Relaxed surfaces of ZnNb4S8 (P63mc)

Miller indices refer to the conventional cell with roughly a = 6.7 Å, c = 12.9 Å. A slab's termination, or an adsorbate's site, needn't be the most stable one. Unless it was free, the lattice is the bulk crystal's, which may come from another functional.

A (0001) slab (8 Nb, 16 S and 2 Zn atoms), relaxed in r2SCAN with the first 13 atoms held:
26
Lattice="6.7367 0 0 -3.3683 5.8341 0 0 0 25.9427" pbc="T T F"
Nb 0 0 10.294
Nb -1.647 2.939 10.342
Nb 1.647 2.939 10.342
Nb 0 5.791 10.342
S 0 1.92 11.86
S 3.368 1.945 11.853
S -1.706 4.874 11.86
S 1.706 4.874 11.86
Zn 3.368 1.945 14.083
S 1.691 0.976 15.425
S 5.046 0.976 15.425
S 3.368 3.882 15.425
S 0 3.889 15.553
Zn 0 3.889 7.704
S 0 1.91 8.709
S -1.714 4.879 8.709
S 1.714 4.879 8.709
S 3.368 1.945 8.854
Nb 0 0 16.983
Nb -1.668 2.926 17.056
Nb 1.668 2.926 17.056
Nb 0 5.815 17.056
S 1.662 0.959 18.54
S 5.075 0.959 18.54
S 3.368 3.915 18.54
S 0 3.889 18.609

A (0001) slab (8 Nb, 16 S and 2 Zn atoms), relaxed in r2SCAN with the first 14 atoms held:
26
Lattice="6.7367 0 0 -3.3683 5.8341 0 0 0 25.9427" pbc="T T F"
Zn 0 3.889 6.454
S 0 1.91 7.459
S -1.714 4.879 7.459
S 1.714 4.879 7.459
S 3.368 1.945 7.604
Nb 0 0 9.044
Nb -1.647 2.939 9.092
Nb 1.647 2.939 9.092
Nb 0 5.791 9.092
S 0 1.92 10.61
S 3.368 1.945 10.603
S -1.706 4.874 10.61
S 1.706 4.874 10.61
Zn 3.368 1.945 12.833
S 1.712 0.988 14.212
S 5.025 0.988 14.212
S 0 3.889 14.201
S 3.368 3.858 14.212
Nb 0 0 15.746
Nb -1.621 2.954 15.8
Nb 1.621 2.954 15.8
Nb 0 5.761 15.8
S 1.677 0.968 17.283
S 5.06 0.968 17.283
S 3.368 3.898 17.283
S 0 3.889 17.383

A (0001) slab with H added as an adsorbate (1 H, 8 Nb, 16 S and 2 Zn atoms), relaxed in r2SCAN with the first 17 atoms held:
27
Lattice="6.7367 0 0 -3.3683 5.8341 0 0 0 25.9427" pbc="T T F"
S 0 3.889 6.084
S 1.662 0.959 6.153
S 5.075 0.959 6.153
S 3.368 3.915 6.153
Nb -1.668 2.926 7.636
Nb 1.668 2.926 7.636
Nb 0 5.815 7.636
Nb 0 0 7.71
S 0 3.889 9.14
S 1.691 0.976 9.268
S 5.046 0.976 9.268
S 3.368 3.882 9.268
Zn 3.368 1.945 10.61
S 0 1.92 12.833
S 3.368 1.945 12.839
S -1.706 4.874 12.833
S 1.706 4.874 12.833
Nb 6.736 0 14.406
Nb -1.637 2.944 14.355
Nb 1.637 2.944 14.354
Nb 0 5.78 14.354
S 3.369 1.945 15.831
S 0 1.962 15.958
S -1.669 4.853 15.958
S 1.668 4.853 15.959
Zn -0.003 3.887 17.491
H -0.001 3.889 19.005

A (0001) slab with H added as an adsorbate (1 H, 8 Nb, 16 S and 2 Zn atoms), relaxed in r2SCAN with the first 14 atoms held:
27
Lattice="6.7367 0 0 -3.3683 5.8341 0 0 0 25.9427" pbc="T T F"
Zn 0 3.889 6.454
S 0 1.91 7.459
S -1.714 4.879 7.459
S 1.714 4.879 7.459
S 3.368 1.945 7.604
Nb 0 0 9.044
Nb -1.647 2.939 9.092
Nb 1.647 2.939 9.092
Nb 0 5.791 9.092
S 0 1.92 10.61
S 3.368 1.945 10.603
S -1.706 4.874 10.61
S 1.706 4.874 10.61
Zn 3.368 1.945 12.833
S 1.716 0.9 14.173
S 5.02 0.899 14.173
S 0 3.807 14.183
S 3.368 3.787 14.282
Nb 0 0.006 15.729
Nb -1.565 2.826 15.781
Nb 1.564 2.826 15.781
Nb 0 5.7 15.77
S 3.368 3.829 17.205
S 1.683 0.882 17.302
S 5.053 0.882 17.302
S 0 3.819 17.375
H 3.368 3.851 18.552

A (0001) slab (8 Nb, 16 S and 2 Zn atoms), relaxed in r2SCAN with the first 17 atoms held:
26
Lattice="6.7367 0 0 -3.3683 5.8341 0 0 0 25.9427" pbc="T T F"
S 0 3.889 6.084
S 1.662 0.959 6.153
S 5.075 0.959 6.153
S 3.368 3.915 6.153
Nb -1.668 2.926 7.636
Nb 1.668 2.926 7.636
Nb 0 5.815 7.636
Nb 0 0 7.71
S 0 3.889 9.14
S 1.691 0.976 9.268
S 5.046 0.976 9.268
S 3.368 3.882 9.268
Zn 3.368 1.945 10.61
S 0 1.92 12.833
S 3.368 1.945 12.839
S -1.706 4.874 12.833
S 1.706 4.874 12.833
Nb 0 0 14.35
Nb -1.668 2.926 14.356
Nb 1.668 2.926 14.356
Nb 0 5.816 14.356
S 3.368 1.945 15.859
S 0 1.895 15.976
S -1.728 4.887 15.976
S 1.727 4.887 15.976
Zn 0 3.889 16.937

A (0001) slab (8 Nb, 16 S and 2 Zn atoms), relaxed in HSE06+D4 with the first 17 atoms held:
26
Lattice="6.7367 0 0 -3.3683 5.8341 0 0 0 25.9427" pbc="T T F"
S 0 3.889 6.084
S 1.662 0.959 6.153
S 5.075 0.959 6.153
S 3.368 3.915 6.153
Nb -1.668 2.926 7.636
Nb 1.668 2.926 7.636
Nb 0 5.815 7.636
Nb 0 0 7.71
S 0 3.889 9.14
S 1.691 0.976 9.268
S 5.046 0.976 9.268
S 3.368 3.882 9.268
Zn 3.368 1.945 10.61
S 0 1.92 12.833
S 3.368 1.945 12.839
S -1.706 4.874 12.833
S 1.706 4.874 12.833
Nb 0 0 14.319
Nb -1.672 2.924 14.328
Nb 1.672 2.924 14.328
Nb 0 5.82 14.328
S 3.368 1.945 15.81
S 0 1.896 15.918
S -1.726 4.886 15.918
S 1.726 4.886 15.918
Zn 0 3.889 16.91

A (0001) slab with H added as an adsorbate (1 H, 8 Nb, 16 S and 2 Zn atoms), relaxed in HSE06+D4 with the first 17 atoms held:
27
Lattice="6.7367 0 0 -3.3683 5.8341 0 0 0 25.9427" pbc="T T F"
S 0 3.889 6.084
S 1.662 0.959 6.153
S 5.075 0.959 6.153
S 3.368 3.915 6.153
Nb -1.668 2.926 7.636
Nb 1.668 2.926 7.636
Nb 0 5.815 7.636
Nb 0 0 7.71
S 0 3.889 9.14
S 1.691 0.976 9.268
S 5.046 0.976 9.268
S 3.368 3.882 9.268
Zn 3.368 1.945 10.61
S 0 1.92 12.833
S 3.368 1.945 12.839
S -1.706 4.874 12.833
S 1.706 4.874 12.833
Nb -1.64 2.942 14.326
Nb 1.641 2.947 14.327
Nb 0.004 5.782 14.327
Nb 3.365 5.832 14.376
S 3.367 1.944 15.779
S 0 1.963 15.9
S -1.668 4.853 15.9
S 1.668 4.853 15.905
Zn -0.011 3.883 17.464
H 0.008 3.894 18.99
